Relaxed surfaces of AgCdAlTe3 (C2221)

Miller indices refer to the conventional cell with roughly a = 6.3 Å, b = 18.8 Å, c = 6.3 Å. A slab's termination, or an adsorbate's site, needn't be the most stable one. Unless it was free, the lattice is the bulk crystal's, which may come from another functional.

A (110) slab (4 Ag, 4 Al, 4 Cd and 12 Te atoms), relaxed in r2SCAN+rVV10:
24
Lattice="6.3384 0 0 0 9.8237 0 0 0 27.5745" pbc="T T F"
Te 0.468 7.26 8.17
Ag 4.835 8.929 8.601
Te 2.915 0.717 9.378
Cd 5.114 5.793 9.843
Te 6.175 3.211 10.019
Al 1.545 8.455 10.245
Al 4.667 1.438 11.241
Te 2.943 6.506 11.389
Cd 1.47 4.138 12.096
Te 6.23 9.306 12.139
Te 3.278 2.351 13.273
Ag 4.712 7.313 13.396
Ag 1.543 0.395 14.178
Te 0.109 5.358 14.301
Te 3.061 8.226 15.435
Cd 4.64 3.57 15.478
Te 6.112 1.202 16.186
Al 1.498 6.27 16.334
Al 4.715 9.077 17.329
Te 3.006 4.497 17.556
Cd 1.945 1.915 17.731
Te 6.084 6.991 18.197
Ag 1.666 8.602 18.973
Te 3.637 0.448 19.404

A (100) slab (8 Ag, 8 Al, 8 Cd and 24 Te atoms), relaxed in r2SCAN+rVV10:
48
Lattice="6.3384 0 0 0 18.5595 0 0 0 30.5178" pbc="T T F"
Ag 4.85 7.725 8.666
Te 5.947 12.221 8.664
Te 0.472 5.987 8.826
Te 2.891 9.465 8.885
Al 4.739 10.705 10.33
Al 1.574 7.773 10.403
Cd 1.324 12.818 10.608
Cd 5.129 5.159 10.884
Ag 4.769 16.974 11.79
Te 6.211 2.788 11.895
Te 6.247 9.178 11.913
Te 0.501 15.386 11.993
Te 2.917 0.233 12.129
Te 2.98 6.34 12.137
Te 3.469 12.187 12.149
Ag 1.528 10.753 13.506
Al 4.701 1.528 13.625
Cd 1.491 4.35 13.568
Cd 4.867 14.199 13.653
Al 1.612 17.102 13.682
Ag 4.711 7.78 13.802
Te 6.23 18.507 15.114
Te 6.248 12.233 15.234
Te 3.311 3.048 15.254
Te 0.142 6.232 15.264
Te 3.079 15.606 15.284
Te 3.06 9.332 15.404
Ag 1.542 1.5 16.716
Al 4.781 10.737 16.835
Al 1.532 7.752 16.893
Cd 1.697 13.64 16.865
Cd 4.66 4.93 16.95
Ag 4.698 17.086 17.012
Te 6.149 2.94 18.38
Te 6.086 9.047 18.389
Te 0.3 15.652 18.369
Te 3.67 12.453 18.525
Te 3.078 0.101 18.605
Te 3.042 6.492 18.623
Ag 1.6 10.866 18.727
Cd 1.96 4.121 19.633
Cd 4.493 15.021 19.909
Al 4.743 1.507 20.115
Al 1.57 17.134 20.187
Te 6.061 18.374 21.633
Te 3.641 3.293 21.692
Ag 1.681 1.555 21.852
Te 2.778 15.619 21.854

A (010) slab (4 Ag, 4 Al, 4 Cd and 12 Te atoms), relaxed in r2SCAN+rVV10:
24
Lattice="6.3384 0 0 0 6.4471 0 0 0 32.7159" pbc="T T F"
Te 0.422 1.736 8.641
Te 2.747 4.712 8.641
Cd 4.754 0 8.839
Ag 4.754 3.224 9.997
Al 1.585 0 10.245
Te 3.223 1.5 11.7
Te 6.285 4.947 11.7
Al 4.754 0 13.221
Ag 1.585 3.224 13.173
Te 6.242 1.587 14.685
Te 3.265 4.86 14.685
Cd 1.585 0 16.278
Cd 4.754 3.224 16.438
Te 3.073 1.637 18.031
Te 0.096 4.81 18.031
Ag 4.754 0 19.543
Al 1.585 3.224 19.495
Te 0.054 1.723 21.016
Te 3.116 4.724 21.016
Al 4.754 3.224 22.471
Ag 1.585 0 22.719
Cd 1.585 3.224 23.877
Te 3.591 1.488 24.075
Te 5.916 4.959 24.075

A (130) slab (6 Ag, 6 Al, 6 Cd and 18 Te atoms), relaxed in r2SCAN+rVV10:
36
Lattice="6.3384 0 0 0 13.4028 0 0 0 25.7136" pbc="T T F"
Te 6.248 12.924 6.741
Te 6.176 3.739 7.137
Te 0.292 8.32 7.201
Al 5.132 1.477 7.841
Ag 5.33 10.645 7.95
Cd 5.116 6.19 8.062
Ag 1.14 12.556 9.175
Te 3.113 1.34 9.442
Cd 1.574 3.697 9.364
Al 1.501 8.338 9.48
Te 3.071 10.461 9.558
Te 2.938 6.121 9.742
Te 6.271 8.272 11.626
Te 6.122 12.519 11.618
Al 4.631 10.353 11.683
Te 0.065 3.69 11.805
Cd 4.621 1.511 11.857
Ag 4.77 5.929 11.858
Ag 1.601 8.027 13.856
Te 3.234 10.266 13.909
Cd 1.452 12.444 13.856
Al 1.462 3.603 14.031
Te 2.953 1.437 14.095
Te 3.102 5.683 14.088
Te 6.107 7.834 15.972
Te 6.24 3.495 16.156
Al 4.67 5.618 16.234
Cd 4.743 10.259 16.349
Te 6.282 12.615 16.272
Ag 4.309 1.4 16.538
Cd 1.947 7.765 17.652
Ag 2.161 3.311 17.763
Al 1.963 12.478 17.872
Te 3.461 5.636 18.512
Te 3.007 10.217 18.577
Te 3.079 1.031 18.973

A (110) slab (6 Ag, 6 Al, 6 Cd and 18 Te atoms), relaxed in r2SCAN+rVV10 with the first 16 atoms held:
36
Lattice="6.3384 0 0 0 9.8237 0 0 0 33.6647" pbc="T T F"
Te 3.299 2.286 13.219
Ag 4.754 7.335 13.29
Ag 1.585 0.373 14.284
Te 0.13 5.422 14.356
Cd 4.754 3.44 15.35
Te 3.169 8.2 15.415
Te 6.209 1.213 16.306
Al 1.585 6.313 16.348
Al 4.754 9.103 17.317
Te 3.039 4.379 17.359
Te 0 7.216 18.25
Cd 1.585 2.152 18.315
Te 3.299 0.17 19.309
Ag 4.754 5.219 19.38
Te 0.13 3.307 20.446
Ag 1.585 8.081 20.375
Te 0.515 7.27 8.161
Ag 4.875 8.932 8.548
Te 2.967 0.72 9.334
Cd 5.178 5.794 9.84
Te 6.252 3.228 10.049
Al 1.594 8.472 10.234
Al 4.722 1.429 11.196
Te 2.977 6.496 11.348
Te 6.31 9.343 12.148
Cd 1.494 4.167 12.178
Cd 4.663 1.426 21.486
Te 3.14 6.073 21.516
Te 6.146 8.92 22.317
Al 1.553 4.163 22.469
Al 4.763 6.944 23.43
Te 3.083 2.364 23.616
Cd 2.009 9.622 23.824
Te 6.136 4.872 24.331
Ag 1.706 6.484 25.117
Te 3.684 8.146 25.504
